Relaxed structures: F-43m DyNiSb(110) on I-42d CuInS2(110)

3 cells of DyNiSb(110) on 2 of CuInS2(110), with [1-1-2] along [1-10]; the film is strained by +1.8% and +0.9% in the plane and −0.8% along its normal. The learned potential PET-MAD placed the film on the substrate, for up to three pairs of terminations. DFT then relaxed up to 6 Å on each side of the interface, with the rest of the substrate held and the rest of the film rigid, and the same atoms of each slab alone.

The interface (24 Cu, 30 Dy, 24 In, 30 Ni, 48 S and 30 Sb atoms), relaxed in r2SCAN+rVV10:
186
Lattice="4.4591 6.3681 0 -9.0945 6.3681 0 0 0 57.6" pbc="T T F"
S 1.046 3.769 6.877
S -1.272 10.137 6.877
S -1.075 0.843 7.001
S -3.393 7.211 7.001
In -5.427 5.997 7.609
In 1.35 5.997 7.609
Cu -0.854 2.984 7.677
Cu -3.172 9.352 7.677
Cu -4.719 3.312 8.859
Cu 2.058 3.312 8.859
S -2.435 3.916 8.946
S -4.753 10.284 8.946
In -9.027 6.399 9.026
In -2.251 6.399 9.026
S -6.765 7.344 9.166
S 0.012 7.344 9.166
S -5.639 4.064 10.851
S 1.138 4.064 10.851
In -1.183 3.179 10.961
Cu -5.688 6.367 10.961
Cu 1.089 6.367 10.961
In -3.501 9.547 10.961
S -3.504 7.072 11.086
S 3.273 7.072 11.086
S -6.908 7.072 12.798
S -0.131 7.072 12.798
Cu 0 0 12.91
In -4.547 3.184 12.91
In 2.229 3.184 12.91
Cu -2.318 6.368 12.91
S -2.231 4.072 13.023
S -4.549 10.441 13.023
S -1.072 0.888 14.741
S -3.39 7.256 14.741
Cu -1.159 3.184 14.854
In -5.706 6.368 14.854
In 1.071 6.368 14.854
Cu -3.477 9.552 14.854
S 1.028 3.888 14.967
S -1.29 10.256 14.967
S -2.36 3.888 16.684
S -4.678 10.256 16.684
In 0 0 16.797
Cu -4.547 3.184 16.797
Cu 2.23 3.184 16.797
In -2.318 6.368 16.797
S -6.778 7.256 16.91
S -0.001 7.257 16.91
S -5.619 4.072 18.628
S 1.157 4.073 18.628
In -1.159 3.184 18.741
Cu -5.706 6.368 18.741
Cu 1.071 6.368 18.741
In -3.477 9.552 18.741
S -3.519 7.072 18.854
S 3.257 7.072 18.854
S -6.908 7.072 20.572
S -0.131 7.072 20.572
Cu 0 0 20.684
In -4.547 3.184 20.684
In 2.23 3.184 20.684
Cu -2.318 6.368 20.684
S -2.231 4.072 20.797
S -4.549 10.441 20.797
S -1.072 0.888 22.515
S -3.39 7.256 22.515
Cu -1.159 3.184 22.628
In -5.706 6.368 22.628
In 1.071 6.368 22.628
Cu -3.477 9.552 22.628
S 1.028 3.888 22.741
S -1.29 10.256 22.741
S -2.391 3.909 24.411
Cu -6.743 9.453 24.435
S -4.596 10.184 24.515
In -4.612 12.654 24.532
Cu -4.587 3.296 24.635
In -2.405 6.383 24.641
S -0.1 7.361 24.564
S -6.784 7.205 24.746
Cu 1.066 6.37 26.23
In -1.001 3.19 26.323
S 1.291 4.055 26.252
S -5.629 4.18 26.454
S 3.264 7.056 26.576
In -3.4 9.471 26.612
S -3.73 7.019 26.694
Cu -5.998 6.47 26.897
S -0.421 7.094 27.938
Cu -8.865 6.343 28.17
S -1.935 3.909 28.434
Cu -2.504 6.148 28.445
In -4.483 3.223 28.524
In 1.259 5.108 28.573
S -4.303 10.514 28.713
S -6.971 7.294 28.842
Dy 0.651 2.57 30.487
Dy -6.777 4.906 30.465
Dy -0.691 6.993 30.643
Sb -3.752 5.966 30.778
Ni -5.934 7.544 30.865
Sb 2.221 7.876 30.93
Ni -4.515 3.368 30.964
Ni 1.649 5.263 30.966
Sb -5.481 10.02 31.034
Sb 0.093 4.795 32.935
Ni -2.157 6.412 32.949
Sb -7.442 6.967 32.916
Sb -1.475 9.115 32.938
Ni -3.733 10.672 32.875
Ni -0.627 2.17 32.956
Dy -2.89 3.79 32.983
Dy -4.381 7.976 33.035
Dy 3.151 5.91 33.084
Dy -6.681 4.83 35.145
Dy -0.668 6.951 35.144
Sb -2.143 1.659 35.199
Dy 0.873 2.702 35.159
Ni -4.425 3.239 35.191
Ni 1.569 5.354 35.203
Sb -3.674 5.872 35.196
Ni -5.973 7.469 35.186
Sb -5.224 10.119 35.188
Ni -0.641 2.171 37.371
Dy -2.896 3.764 37.371
Sb 0.094 4.826 37.37
Dy 3.108 5.887 37.371
Ni -2.186 6.417 37.371
Sb -7.455 6.949 37.37
Dy -4.441 8.009 37.371
Sb -1.451 9.072 37.37
Ni -3.731 10.662 37.371
Sb -2.136 1.642 39.577
Dy 0.878 2.703 39.578
Ni -4.415 3.233 39.578
Dy -6.671 4.825 39.578
Ni 1.589 5.356 39.578
Sb -3.681 5.888 39.577
Dy -0.667 6.948 39.578
Ni -5.96 7.478 39.578
Sb -5.226 10.133 39.577
Ni -0.641 2.171 41.785
Dy -2.896 3.764 41.785
Sb 0.094 4.826 41.784
Dy 3.108 5.887 41.785
Ni -2.186 6.417 41.785
Sb -7.455 6.949 41.784
Dy -4.441 8.009 41.785
Sb -1.451 9.072 41.784
Ni -3.731 10.662 41.785
Sb -2.136 1.642 43.99
Dy 0.878 2.703 43.992
Ni -4.415 3.233 43.992
Dy -6.671 4.825 43.992
Ni 1.589 5.356 43.992
Sb -3.681 5.888 43.99
Dy -0.667 6.948 43.992
Ni -5.96 7.478 43.992
Sb -5.226 10.133 43.99
Ni -0.641 2.171 46.199
Dy -2.896 3.764 46.199
Sb 0.094 4.826 46.197
Dy 3.108 5.887 46.199
Ni -2.186 6.417 46.199
Sb -7.455 6.949 46.197
Dy -4.441 8.009 46.199
Sb -1.451 9.072 46.197
Ni -3.731 10.662 46.199
Sb -2.142 1.639 48.432
Dy 0.884 2.707 48.412
Ni -4.393 3.245 48.417
Dy -6.665 4.83 48.412
Ni 1.612 5.368 48.417
Sb -3.687 5.884 48.432
Dy -0.661 6.952 48.412
Ni -5.938 7.49 48.417
Sb -5.232 10.13 48.432
Ni -0.575 2.196 50.451
Ni -2.12 6.441 50.451
Ni -3.665 10.687 50.451
Dy -2.936 3.748 50.636
Dy 3.068 5.87 50.636
Dy -4.481 7.993 50.636
Sb 0.031 4.812 50.698
Sb -7.518 6.935 50.698
Sb -1.514 9.058 50.698

The strained slab of F-43m DyNiSb(110) alone (30 Dy, 30 Ni and 30 Sb atoms), relaxed in r2SCAN+rVV10:
90
Lattice="4.4591 6.3681 0 -9.0945 6.3681 0 0 0 33.6" pbc="T T F"
Sb -2.204 1.612 6.828
Sb -3.75 5.857 6.828
Sb -5.295 10.102 6.828
Dy 0.833 2.68 6.921
Dy -6.716 4.803 6.921
Dy -0.712 6.926 6.921
Ni -4.418 3.226 7.107
Ni 1.587 5.348 7.107
Ni -5.963 7.471 7.107
Ni -0.601 2.172 9.086
Dy -2.92 3.745 9.085
Sb 0.049 4.801 9.079
Dy 3.085 5.867 9.085
Ni -2.146 6.417 9.086
Sb -7.5 6.923 9.079
Dy -4.465 7.99 9.085
Sb -1.496 9.046 9.079
Ni -3.692 10.662 9.087
Sb -2.155 1.623 11.293
Dy 0.859 2.687 11.289
Ni -4.453 3.211 11.3
Dy -6.69 4.809 11.289
Ni 1.551 5.333 11.3
Sb -3.7 5.868 11.293
Dy -0.686 6.932 11.289
Ni -5.999 7.456 11.3
Sb -5.245 10.113 11.293
Ni -0.67 2.15 13.488
Dy -2.926 3.742 13.489
Sb 0.065 4.804 13.487
Dy 3.079 5.865 13.489
Ni -2.215 6.395 13.488
Sb -7.485 6.927 13.487
Dy -4.471 7.987 13.489
Sb -1.481 9.05 13.487
Ni -3.76 10.64 13.488
Sb -2.165 1.62 15.694
Dy 0.849 2.681 15.695
Ni -4.444 3.211 15.695
Dy -6.7 4.803 15.695
Ni 1.56 5.334 15.695
Sb -3.71 5.866 15.694
Dy -0.696 6.926 15.695
Ni -5.99 7.456 15.695
Sb -5.255 10.111 15.694
Ni -0.67 2.15 17.902
Dy -2.926 3.742 17.902
Sb 0.065 4.804 17.901
Dy 3.079 5.865 17.902
Ni -2.215 6.395 17.902
Sb -7.485 6.927 17.901
Dy -4.471 7.987 17.902
Sb -1.481 9.05 17.901
Ni -3.76 10.64 17.902
Sb -2.165 1.62 20.108
Dy 0.849 2.681 20.109
Ni -4.444 3.211 20.109
Dy -6.7 4.803 20.109
Ni 1.56 5.334 20.109
Sb -3.71 5.866 20.108
Dy -0.696 6.926 20.109
Ni -5.99 7.456 20.109
Sb -5.255 10.111 20.108
Ni -0.67 2.15 22.316
Dy -2.926 3.742 22.316
Sb 0.065 4.804 22.315
Dy 3.079 5.865 22.316
Ni -2.215 6.395 22.316
Sb -7.485 6.927 22.315
Dy -4.471 7.987 22.316
Sb -1.481 9.05 22.315
Ni -3.76 10.64 22.316
Sb -2.171 1.617 24.55
Dy 0.855 2.685 24.529
Ni -4.422 3.223 24.534
Dy -6.695 4.808 24.529
Ni 1.582 5.346 24.534
Sb -3.716 5.862 24.55
Dy -0.691 6.931 24.529
Ni -5.967 7.468 24.534
Sb -5.262 10.108 24.55
Ni -0.604 2.174 26.568
Ni -2.15 6.42 26.568
Ni -3.695 10.665 26.568
Dy -2.965 3.726 26.753
Sb 0.002 4.791 26.815
Dy 3.039 5.848 26.753
Sb -7.548 6.913 26.815
Dy -4.51 7.971 26.753
Sb -1.543 9.036 26.815
